Relaxed surfaces of RhPd2Te2Sb (Pnma)

Miller indices refer to the conventional cell with roughly a = 5.6 Å, b = 4.0 Å, c = 21.7 Å. A slab's termination, or an adsorbate's site, needn't be the most stable one. Unless it was free, the lattice is the bulk crystal's, which may come from another functional.

A (001) slab (8 Pd, 4 Rh, 4 Sb and 8 Te atoms), relaxed in RPBE with the first 16 atoms held:
24
Lattice="4.0946 0 0 0 5.748 0 0 0 35.1741" pbc="T T F"
Te 1.024 1.676 11.078
Rh 3.071 0.105 12.023
Pd 3.071 2.945 12.606
Sb 1.024 4.623 13.288
Sb 3.071 1.125 14.62
Pd 1.024 2.803 15.302
Rh 1.024 5.643 15.884
Te 3.071 4.072 16.829
Te 1.024 1.017 18.345
Pd 3.071 2.663 19.226
Pd 3.071 5.537 19.856
Te 1.024 3.891 20.738
Te 3.071 1.198 22.253
Rh 1.024 2.769 23.198
Pd 1.024 5.677 23.78
Sb 3.071 3.999 24.462
Te 3.071 1.845 7.232
Pd 1.024 0.31 8.301
Pd 1.024 3.145 8.656
Te 3.071 4.724 9.537
Sb 1.024 1.651 25.845
Pd 3.071 0.041 26.634
Rh 3.071 2.966 26.88
Te 1.024 4.407 27.998

A (001) slab (8 Pd, 4 Rh, 4 Sb and 8 Te atoms), relaxed in RPBE with the first 12 atoms held:
24
Lattice="4.0946 0 0 0 5.748 0 0 0 35.1741" pbc="T T F"
Te 3.071 1.845 5.982
Pd 1.024 0.31 7.051
Pd 1.024 3.145 7.406
Te 3.071 4.724 8.287
Te 1.024 1.676 9.828
Rh 3.071 0.105 10.773
Pd 3.071 2.945 11.356
Sb 1.024 4.623 12.038
Sb 3.071 1.125 13.37
Pd 1.024 2.803 14.052
Rh 1.024 5.643 14.634
Te 3.071 4.072 15.579
Te 1.024 1.027 17.066
Pd 3.071 2.654 17.984
Pd 3.071 5.502 18.514
Te 1.024 3.906 19.521
Te 3.071 1.187 20.888
Rh 1.024 2.645 21.949
Pd 1.024 5.524 22.277
Sb 3.071 3.908 23.158
Sb 1.024 1.433 24.478
Pd 3.071 5.615 25.364
Rh 3.071 2.775 25.526
Te 1.024 4.17 26.673

A (001) slab (8 Pd, 4 Rh, 4 Sb and 8 Te atoms), relaxed in RPBE with the first 12 atoms held:
24
Lattice="4.0946 0 0 0 5.748 0 0 0 35.1741" pbc="T T F"
Te 1.024 4.407 5.926
Rh 3.071 2.966 7.044
Pd 3.071 0.041 7.29
Sb 1.024 1.651 8.079
Sb 3.071 3.999 9.462
Pd 1.024 5.677 10.144
Rh 1.024 2.769 10.726
Te 3.071 1.198 11.671
Te 1.024 3.891 13.187
Pd 3.071 5.537 14.068
Pd 3.071 2.663 14.698
Te 1.024 1.017 15.579
Te 3.071 4.089 17.068
Rh 1.024 5.648 18.041
Pd 1.024 2.806 18.606
Sb 3.071 1.124 19.289
Sb 1.024 4.626 20.625
Pd 3.071 2.936 21.292
Rh 3.071 0.101 21.903
Te 1.024 1.673 22.805
Te 3.071 4.715 24.375
Pd 1.024 3.124 25.233
Pd 1.024 0.29 25.618
Te 3.071 1.834 26.665

A (001) slab with H added as an adsorbate (1 H, 16 Pd, 8 Rh, 8 Sb and 16 Te atoms), relaxed in RPBE with the first 24 atoms held:
49
Lattice="4.0946 5.748 0 -4.0946 5.748 0 0 0 35.1741" pbc="T T F"
Te -1.024 1.845 5.982
Te -1.024 7.593 5.982
Pd -3.071 6.058 7.051
Pd 1.024 6.058 7.051
Pd 1.024 3.145 7.406
Pd 1.024 8.893 7.406
Te -1.024 4.724 8.287
Te 3.071 4.724 8.287
Te 1.024 1.676 9.828
Te 1.024 7.424 9.828
Rh -1.024 5.853 10.773
Rh 3.071 5.853 10.773
Pd -1.024 2.945 11.356
Pd -1.024 8.693 11.356
Sb -3.071 4.623 12.038
Sb 1.024 4.623 12.038
Sb -1.024 6.873 13.37
Sb 3.071 6.873 13.37
Pd 1.024 2.803 14.052
Pd 1.024 8.551 14.052
Rh -3.071 5.643 14.634
Rh 1.024 5.643 14.634
Te -1.024 4.072 15.579
Te -1.024 9.82 15.579
Te -3.072 6.757 17.079
Te 1.025 6.757 17.079
Pd -1.024 2.641 17.973
Pd -1.024 8.391 17.991
Pd -1.024 5.485 18.514
Pd 3.071 5.484 18.524
Te 1.013 3.879 19.536
Te 1.034 9.627 19.536
Te -1.024 6.895 20.918
Te 3.071 6.853 20.935
Rh 1.008 2.592 21.963
Rh 1.039 8.34 21.963
Pd -3.081 5.46 22.278
Pd 1.034 5.46 22.278
Sb -1.024 3.884 23.212
Sb -1.024 9.593 23.19
Sb -3.107 7.108 24.482
Sb 1.06 7.108 24.482
Pd 3.071 5.483 25.415
Pd -1.024 5.562 25.504
Rh -1.024 2.728 25.564
Rh -1.024 8.378 25.642
H -1.024 7.034 26.659
Te 1.036 4.028 26.772
Te 1.011 9.776 26.772

A (001) slab with H added as an adsorbate (1 H, 16 Pd, 8 Rh, 8 Sb and 16 Te atoms), relaxed in RPBE with the first 24 atoms held:
49
Lattice="4.0946 5.748 0 -4.0946 5.748 0 0 0 35.1741" pbc="T T F"
Te -3.071 4.407 5.926
Te 1.024 4.407 5.926
Rh -1.024 2.966 7.044
Rh -1.024 8.714 7.044
Pd -1.024 5.789 7.29
Pd 3.071 5.789 7.29
Sb 1.024 1.651 8.079
Sb 1.024 7.399 8.079
Sb -1.024 3.999 9.462
Sb -1.024 9.747 9.462
Pd -3.071 5.677 10.144
Pd 1.024 5.677 10.144
Rh 1.024 2.769 10.726
Rh 1.024 8.517 10.726
Te -1.024 6.946 11.671
Te 3.071 6.946 11.671
Te 1.024 3.891 13.187
Te 1.024 9.639 13.187
Pd -1.024 5.537 14.068
Pd 3.071 5.537 14.068
Pd -1.024 2.663 14.698
Pd -1.024 8.411 14.698
Te -3.071 6.765 15.579
Te 1.024 6.765 15.579
Te -1.026 4.101 17.072
Te -1.022 9.849 17.072
Rh 1.024 5.65 18.048
Rh -3.071 5.649 18.057
Pd 1.024 2.798 18.579
Pd 1.024 8.555 18.591
Sb -1.021 6.89 19.312
Sb 3.068 6.89 19.312
Sb -3.071 4.61 20.632
Sb 1.024 4.598 20.608
Pd -1.018 2.938 21.365
Pd -1.029 8.686 21.365
Rh -0.996 5.842 21.908
Rh 3.043 5.842 21.908
Te 1.024 1.602 22.838
Te 1.024 7.391 22.869
Te -0.961 4.616 24.329
Te 3.009 4.616 24.329
Pd 1.024 2.97 25.277
Pd 1.024 8.835 25.392
Pd 1.024 5.991 25.587
Pd -3.071 5.892 25.698
H -3.071 4.381 26.54
Te -1.006 1.679 26.75
Te -1.041 7.427 26.75

A (001) slab with H added as an adsorbate (1 H, 16 Pd, 8 Rh, 8 Sb and 16 Te atoms), relaxed in RPBE with the first 24 atoms held:
49
Lattice="4.0946 5.748 0 -4.0946 5.748 0 0 0 35.1741" pbc="T T F"
Te -3.071 4.407 5.926
Te 1.024 4.407 5.926
Rh -1.024 2.966 7.044
Rh -1.024 8.714 7.044
Pd -1.024 5.789 7.29
Pd 3.071 5.789 7.29
Sb 1.024 1.651 8.079
Sb 1.024 7.399 8.079
Sb -1.024 3.999 9.462
Sb -1.024 9.747 9.462
Pd -3.071 5.677 10.144
Pd 1.024 5.677 10.144
Rh 1.024 2.769 10.726
Rh 1.024 8.517 10.726
Te -1.024 6.946 11.671
Te 3.071 6.946 11.671
Te 1.024 3.891 13.187
Te 1.024 9.639 13.187
Pd -1.024 5.537 14.068
Pd 3.071 5.537 14.068
Pd -1.024 2.663 14.698
Pd -1.024 8.411 14.698
Te -3.071 6.765 15.579
Te 1.024 6.765 15.579
Te -1.024 4.093 17.082
Te -1.024 9.84 17.076
Rh -3.073 5.644 18.043
Rh 1.024 5.644 18.043
Pd 1.024 2.803 18.616
Pd 1.021 8.552 18.616
Sb -1.025 6.873 19.313
Sb 3.07 6.877 19.308
Sb -3.069 4.618 20.635
Sb 1.018 4.618 20.634
Pd -1.025 2.932 21.342
Pd -1.026 8.691 21.331
Rh -1.026 5.844 21.871
Rh 3.069 5.853 21.891
Te 1.02 1.667 22.87
Te 1.023 7.415 22.87
Te 3.068 4.7 24.323
Te -1.026 4.847 24.432
Pd 0.982 3.266 25.318
Pd 1.059 9.014 25.318
Pd -3.257 6.157 25.618
Pd 1.204 6.157 25.618
Te -1.026 2.027 26.746
Te -1.026 7.669 26.722
H -1.026 8.432 28.253

A (001) slab with S added as an adsorbate (16 Pd, 8 Rh, 1 S, 8 Sb and 16 Te atoms), relaxed in RPBE with the first 24 atoms held:
49
Lattice="4.0946 5.748 0 -4.0946 5.748 0 0 0 35.1741" pbc="T T F"
Te -1.024 1.845 5.982
Te -1.024 7.593 5.982
Pd -3.071 6.058 7.051
Pd 1.024 6.058 7.051
Pd 1.024 3.145 7.406
Pd 1.024 8.893 7.406
Te -1.024 4.724 8.287
Te 3.071 4.724 8.287
Te 1.024 1.676 9.828
Te 1.024 7.424 9.828
Rh -1.024 5.853 10.773
Rh 3.071 5.853 10.773
Pd -1.024 2.945 11.356
Pd -1.024 8.693 11.356
Sb -3.071 4.623 12.038
Sb 1.024 4.623 12.038
Sb -1.024 6.873 13.37
Sb 3.071 6.873 13.37
Pd 1.024 2.803 14.052
Pd 1.024 8.551 14.052
Rh -3.071 5.643 14.634
Rh 1.024 5.643 14.634
Te -1.024 4.072 15.579
Te -1.024 9.82 15.579
Te -3.074 6.766 17.09
Te 1.026 6.766 17.09
Pd -1.024 2.669 17.991
Pd -1.024 8.404 17.976
Pd -1.024 5.521 18.584
Pd 3.071 5.525 18.57
Te 1.033 3.896 19.521
Te 1.014 9.644 19.521
Te -1.024 6.931 20.977
Te 3.071 6.959 20.965
Rh 1.034 2.714 21.989
Rh 1.013 8.462 21.989
Pd -3.023 5.589 22.396
Pd 0.976 5.589 22.396
Sb -1.024 9.75 23.222
Sb -1.024 3.923 23.282
Sb 1.093 1.556 24.507
Sb 0.955 7.304 24.507
Pd -1.024 5.641 25.436
Pd 3.071 5.713 25.364
Rh -1.024 8.657 25.643
Rh -1.024 2.773 25.85
Te 1.021 4.259 26.816
Te 1.026 10.007 26.816
S 3.071 6.918 27.455

A (001) slab with S added as an adsorbate (16 Pd, 8 Rh, 1 S, 8 Sb and 16 Te atoms), relaxed in RPBE with the first 24 atoms held:
49
Lattice="4.0946 5.748 0 -4.0946 5.748 0 0 0 35.1741" pbc="T T F"
Te -1.024 1.845 5.982
Te -1.024 7.593 5.982
Pd -3.071 6.058 7.051
Pd 1.024 6.058 7.051
Pd 1.024 3.145 7.406
Pd 1.024 8.893 7.406
Te -1.024 4.724 8.287
Te 3.071 4.724 8.287
Te 1.024 1.676 9.828
Te 1.024 7.424 9.828
Rh -1.024 5.853 10.773
Rh 3.071 5.853 10.773
Pd -1.024 2.945 11.356
Pd -1.024 8.693 11.356
Sb -3.071 4.623 12.038
Sb 1.024 4.623 12.038
Sb -1.024 6.873 13.37
Sb 3.071 6.873 13.37
Pd 1.024 2.803 14.052
Pd 1.024 8.551 14.052
Rh -3.071 5.643 14.634
Rh 1.024 5.643 14.634
Te -1.024 4.072 15.579
Te -1.024 9.82 15.579
Te -3.069 6.752 17.088
Te 1.025 6.773 17.079
Pd -1.02 2.657 17.981
Pd -1.028 8.405 17.983
Pd -1.016 5.518 18.557
Pd 3.068 5.505 18.555
Te 1.016 3.883 19.5
Te 1.033 9.652 19.536
Te 3.066 6.908 20.944
Te -1.019 6.936 20.957
Rh 0.996 2.691 21.929
Rh 1.042 8.416 21.961
Pd -3.101 5.557 22.339
Pd 1.045 5.557 22.422
Sb -1.033 3.951 23.193
Sb -1.012 9.647 23.236
Sb 0.961 1.552 24.477
Sb 1.051 7.25 24.556
Pd -1.137 5.698 25.269
Pd 3.079 5.652 25.429
Rh -1.02 2.897 25.613
Rh -0.985 8.54 25.665
Te -3.035 4.301 26.728
Te 1.037 4.068 26.965
S -1.736 7.995 27.877

A (001) slab with S added as an adsorbate (16 Pd, 8 Rh, 1 S, 8 Sb and 16 Te atoms), relaxed in RPBE with the first 24 atoms held:
49
Lattice="4.0946 5.748 0 -4.0946 5.748 0 0 0 35.1741" pbc="T T F"
Te -1.024 1.845 5.982
Te -1.024 7.593 5.982
Pd -3.071 6.058 7.051
Pd 1.024 6.058 7.051
Pd 1.024 3.145 7.406
Pd 1.024 8.893 7.406
Te -1.024 4.724 8.287
Te 3.071 4.724 8.287
Te 1.024 1.676 9.828
Te 1.024 7.424 9.828
Rh -1.024 5.853 10.773
Rh 3.071 5.853 10.773
Pd -1.024 2.945 11.356
Pd -1.024 8.693 11.356
Sb -3.071 4.623 12.038
Sb 1.024 4.623 12.038
Sb -1.024 6.873 13.37
Sb 3.071 6.873 13.37
Pd 1.024 2.803 14.052
Pd 1.024 8.551 14.052
Rh -3.071 5.643 14.634
Rh 1.024 5.643 14.634
Te -1.024 4.072 15.579
Te -1.024 9.82 15.579
Te -3.071 6.765 17.079
Te 1.031 6.784 17.07
Pd -1.013 2.666 17.987
Pd -1.023 8.407 17.979
Pd -1.021 5.504 18.523
Pd 3.081 5.518 18.528
Te 1.044 3.916 19.5
Te 1.013 9.659 19.557
Te -1.007 6.922 20.904
Te 3.085 6.937 20.939
Rh 1.076 2.675 21.917
Rh 1 8.379 21.992
Pd -3.019 5.507 22.228
Pd 1.013 5.506 22.301
Sb -1.022 3.872 23.213
Sb -0.995 9.731 23.294
Sb -2.999 7.222 24.368
Sb 0.989 7.081 24.524
Pd -1.144 5.54 25.386
Pd 3.301 5.618 25.532
Rh -1.052 2.69 25.603
Rh -1.001 8.468 25.639
Te 1.045 9.796 26.796
Te 1.048 3.391 27.177
S -0.511 1.445 27.567
